Relaxed structures from a DFT study of Ge on Ga's site next to a vacancy of Ga in GaN (P63mc)

They can include metastable forms, forms that only their symmetry keeps from distorting, and reference structures, such as a clean host or a free molecule. Many lattices were held, and may come from another functional. Learned potentials proposed many of the starting structures, and made any amorphous part.

A supercell with the defect (76 Ga, 1 Ge and 78 N atoms, charge +1, net moment 3 μB), relaxed in HSE06:
155
Lattice="11.1438 -2.7574 5.1846 -1.592 -8.2721 10.3692 6.3679 -5.5148 -10.3692" pbc="T T T"
N 7.966 -6.435 -8.409
Ga 6.378 -7.356 -7.776
N 12.742 -7.114 -5.906
N 6.362 -7.352 -5.823
N 9.54 -7.425 -5.803
N 4.776 -4.595 -5.816
Ga 6.35 -9.179 -5.176
Ga 4.771 -6.428 -5.177
Ga 7.937 -6.437 -5.176
Ga 11.109 -6.429 -5.163
N 9.54 -9.192 -3.303
N 6.362 -9.188 -3.23
N 15.93 -9.186 -3.225
N 4.773 -6.434 -3.229
N 7.957 -6.438 -3.23
N 11.135 -6.433 -3.231
N 3.181 -3.68 -3.228
N 6.368 -3.679 -3.23
N 12.738 -9.188 -2.979
Ga 4.769 -10.111 -2.59
Ga 7.934 -10.12 -2.598
Ga 11.111 -10.145 -2.602
Ga 14.376 -10.14 -2.586
Ga 6.358 -7.351 -2.586
Ga 9.545 -7.344 -2.592
Ga 12.74 -7.297 -2.582
Ga 15.928 -7.348 -2.577
Ga 4.774 -4.595 -2.592
Ga 7.957 -4.593 -2.59
N 7.963 -10.106 -0.652
N 9.554 -7.361 -0.651
N 6.374 -12.867 -0.639
N 4.779 -10.107 -0.638
N 11.129 -10.113 -0.647
N 14.332 -10.115 -0.634
N 6.364 -7.351 -0.639
N 3.184 -7.347 -0.638
N 12.735 -7.345 -0.633
N 4.776 -4.595 -0.64
N 7.961 -4.597 -0.637
N 11.146 -4.594 -0.643
N 3.185 -1.841 -0.642
Ga 11.142 -11.954 0
Ga 14.327 -11.954 0.004
Ga 4.793 -11.94 0.001
Ga 7.965 -11.946 -0.004
Ga 3.192 -9.179 0.002
Ga 6.369 -9.187 -0.001
Ga 9.548 -9.192 0.007
Ga 12.731 -9.192 -0.009
Ga 4.775 -6.427 0.007
Ga 7.958 -6.439 -0.011
Ga 11.139 -6.429 0.002
Ga 14.33 -6.429 0.008
Ga 3.184 -3.681 -0.009
Ga 6.364 -3.68 -0.006
Ga 1.606 -0.917 -0.001
N 9.544 -14.709 1.948
N 12.731 -9.194 1.946
N 7.961 -6.443 1.939
N 3.185 -3.676 1.943
N 9.558 -3.671 1.941
N 11.142 -11.953 1.954
N 4.778 -11.949 1.955
N 7.96 -11.946 1.951
N 14.327 -11.948 1.955
N 3.188 -9.186 1.954
N 6.369 -9.19 1.952
N 9.551 -9.193 1.955
N 1.594 -6.43 1.962
N 4.78 -6.424 1.959
N 11.139 -6.434 1.954
N 6.363 -3.682 1.963
Ga 7.958 -4.597 2.538
Ga 6.371 -1.846 2.54
Ga 6.371 -12.865 2.59
Ga 9.548 -12.869 2.586
Ga 12.736 -12.87 2.588
Ga 4.778 -10.108 2.591
Ga 7.958 -10.109 2.592
Ga 11.143 -10.114 2.591
Ga 14.323 -10.109 2.592
Ga 6.366 -7.35 2.587
Ga 9.549 -7.354 2.591
Ga 12.731 -7.357 2.589
Ga 3.193 -7.348 2.599
Ga 1.602 -4.592 2.577
Ga 4.771 -4.589 2.635
Ga 11.143 -4.595 2.588
Ga 3.185 -1.85 2.567
N 14.342 -15.619 4.544
N 6.373 -12.884 4.546
N 9.536 -12.875 4.545
N 12.742 -12.86 4.545
N 1.591 -10.112 4.547
N 4.777 -10.117 4.545
N 7.953 -10.108 4.546
N 11.144 -10.12 4.546
N 9.556 -7.365 4.547
N 12.733 -7.357 4.545
N 6.353 -7.344 4.545
N 8.18 -4.718 4.462
N 4.644 -4.605 4.548
N 11.158 -4.596 4.548
N 3.182 -7.367 4.55
N 1.618 -4.556 4.571
Ga 12.791 -14.686 5.207
Ga 4.779 -11.951 5.187
Ga 11.142 -11.956 5.183
Ga 7.95 -11.942 5.186
Ga 3.185 -9.197 5.185
Ga 6.357 -9.188 5.183
Ga 9.554 -9.204 5.183
Ga 12.735 -9.193 5.186
Ga 7.947 -6.484 5.202
Ga 1.604 -6.447 5.184
Ga 4.769 -6.404 5.181
Ga 11.145 -6.437 5.184
Ge 3.204 -3.702 5.168
Ga 9.598 -3.643 5.206
N 12.747 -14.699 7.144
N 11.144 -11.951 7.137
N 7.956 -11.948 7.137
N 3.183 -9.198 7.14
N 6.365 -9.19 7.137
N 9.554 -9.196 7.136
N 1.592 -6.434 7.135
N 4.77 -6.443 7.137
N 7.961 -6.444 7.142
N 11.147 -6.436 7.145
Ga 9.548 -12.854 7.777
Ga 12.743 -12.853 7.781
Ga 1.589 -10.114 7.774
Ga 4.775 -10.113 7.776
Ga 7.958 -10.108 7.772
Ga 11.146 -10.111 7.774
Ga -0.002 -7.356 7.775
Ga 3.18 -7.365 7.775
Ga 6.362 -7.356 7.78
Ga 9.559 -7.365 7.777
N 4.778 -10.112 9.734
N 7.965 -10.107 9.724
N 11.15 -10.1 9.729
N 3.184 -7.354 9.728
N 6.369 -7.35 9.73
N 9.558 -7.354 9.73
Ga 7.964 -11.944 10.358
Ga 11.147 -11.945 10.368
Ga 3.182 -9.192 10.358
Ga 6.374 -9.191 10.359
Ga 9.554 -9.192 10.37
N 11.143 -11.948 12.321
N 6.375 -9.191 12.311
N 9.554 -9.19 12.323
Ga 7.962 -10.11 12.953

A supercell with the defect (76 Ga, 1 Ge and 78 N atoms, charge +1, net moment 1 μB), relaxed in HSE06:
155
Lattice="11.1438 -2.7574 5.1846 -1.592 -8.2721 10.3692 6.3679 -5.5148 -10.3692" pbc="T T T"
N 7.966 -6.435 -8.409
Ga 6.378 -7.356 -7.775
N 12.745 -7.111 -5.905
N 6.362 -7.352 -5.823
N 9.54 -7.425 -5.803
N 4.776 -4.595 -5.816
Ga 6.349 -9.179 -5.175
Ga 4.772 -6.428 -5.177
Ga 7.938 -6.438 -5.176
Ga 11.107 -6.43 -5.163
N 9.539 -9.192 -3.303
N 6.361 -9.187 -3.23
N 15.93 -9.185 -3.225
N 4.773 -6.433 -3.229
N 7.957 -6.437 -3.23
N 11.135 -6.433 -3.23
N 3.181 -3.679 -3.227
N 6.368 -3.679 -3.23
N 12.739 -9.186 -2.976
Ga 4.769 -10.111 -2.589
Ga 7.935 -10.12 -2.598
Ga 11.11 -10.145 -2.603
Ga 14.378 -10.139 -2.584
Ga 6.358 -7.351 -2.586
Ga 9.545 -7.345 -2.592
Ga 12.741 -7.294 -2.58
Ga 15.928 -7.348 -2.576
Ga 4.774 -4.595 -2.592
Ga 7.957 -4.593 -2.59
N 7.963 -10.105 -0.652
N 9.554 -7.361 -0.652
N 6.374 -12.867 -0.639
N 4.779 -10.106 -0.638
N 11.13 -10.112 -0.648
N 14.332 -10.115 -0.633
N 6.365 -7.351 -0.639
N 3.185 -7.346 -0.638
N 12.735 -7.344 -0.631
N 4.777 -4.595 -0.64
N 7.961 -4.597 -0.637
N 11.147 -4.593 -0.643
N 3.186 -1.841 -0.642
Ga 11.142 -11.954 0
Ga 14.327 -11.954 0.005
Ga 4.793 -11.939 0.002
Ga 7.965 -11.946 -0.004
Ga 3.192 -9.178 0.002
Ga 6.369 -9.187 -0.001
Ga 9.548 -9.192 0.007
Ga 12.73 -9.192 -0.008
Ga 4.775 -6.428 0.008
Ga 7.958 -6.44 -0.01
Ga 11.139 -6.429 0.003
Ga 14.33 -6.43 0.009
Ga 3.184 -3.681 -0.009
Ga 6.364 -3.681 -0.005
Ga 1.606 -0.917 0
N 9.544 -14.709 1.949
N 12.731 -9.194 1.946
N 7.96 -6.442 1.938
N 3.184 -3.676 1.943
N 9.558 -3.671 1.94
N 11.142 -11.953 1.954
N 4.778 -11.949 1.956
N 7.96 -11.946 1.951
N 14.326 -11.948 1.955
N 3.188 -9.186 1.954
N 6.369 -9.191 1.952
N 9.551 -9.193 1.954
N 1.594 -6.43 1.962
N 4.78 -6.425 1.959
N 11.139 -6.433 1.954
N 6.363 -3.682 1.963
Ga 7.958 -4.596 2.537
Ga 6.372 -1.846 2.539
Ga 6.372 -12.865 2.591
Ga 9.549 -12.869 2.586
Ga 12.736 -12.869 2.588
Ga 4.779 -10.108 2.592
Ga 7.958 -10.109 2.593
Ga 11.144 -10.113 2.591
Ga 14.323 -10.108 2.592
Ga 9.55 -7.354 2.591
Ga 12.731 -7.356 2.59
Ga 3.193 -7.348 2.6
Ga 6.365 -7.35 2.587
Ga 1.601 -4.592 2.578
Ga 4.77 -4.59 2.637
Ga 11.144 -4.594 2.589
Ga 3.186 -1.851 2.568
N 14.342 -15.618 4.545
N 6.373 -12.884 4.546
N 9.536 -12.876 4.546
N 12.744 -12.859 4.545
N 1.591 -10.112 4.547
N 4.777 -10.117 4.545
N 7.953 -10.108 4.546
N 11.145 -10.119 4.546
N 9.556 -7.364 4.547
N 12.733 -7.357 4.545
N 6.352 -7.344 4.545
N 8.182 -4.717 4.462
N 4.641 -4.607 4.548
N 11.158 -4.596 4.548
N 3.181 -7.369 4.551
N 1.615 -4.556 4.571
Ga 12.793 -14.683 5.208
Ga 4.779 -11.951 5.187
Ga 11.142 -11.956 5.183
Ga 7.95 -11.942 5.186
Ga 3.185 -9.198 5.186
Ga 6.357 -9.188 5.183
Ga 9.554 -9.204 5.183
Ga 12.735 -9.193 5.186
Ga 7.946 -6.484 5.202
Ga 1.604 -6.447 5.184
Ga 4.767 -6.403 5.18
Ga 11.145 -6.437 5.184
Ge 3.204 -3.706 5.166
Ga 9.6 -3.642 5.207
N 12.747 -14.699 7.145
N 11.145 -11.951 7.137
N 7.956 -11.948 7.138
N 3.183 -9.198 7.14
N 6.365 -9.19 7.138
N 9.554 -9.196 7.136
N 1.592 -6.434 7.135
N 4.77 -6.443 7.136
N 7.96 -6.444 7.142
N 11.146 -6.436 7.144
Ga 9.549 -12.854 7.777
Ga 12.743 -12.852 7.782
Ga 1.589 -10.113 7.774
Ga 4.775 -10.113 7.777
Ga 7.958 -10.107 7.772
Ga 11.146 -10.11 7.775
Ga -0.002 -7.356 7.775
Ga 3.18 -7.364 7.775
Ga 6.361 -7.356 7.78
Ga 9.558 -7.364 7.777
N 4.778 -10.112 9.734
N 7.965 -10.107 9.724
N 11.15 -10.1 9.729
N 3.184 -7.354 9.728
N 6.369 -7.35 9.73
N 9.557 -7.354 9.73
Ga 7.964 -11.944 10.358
Ga 11.147 -11.946 10.368
Ga 3.182 -9.192 10.359
Ga 6.374 -9.19 10.359
Ga 9.554 -9.192 10.37
N 11.144 -11.948 12.321
N 6.375 -9.19 12.311
N 9.554 -9.189 12.323
Ga 7.963 -10.11 12.953
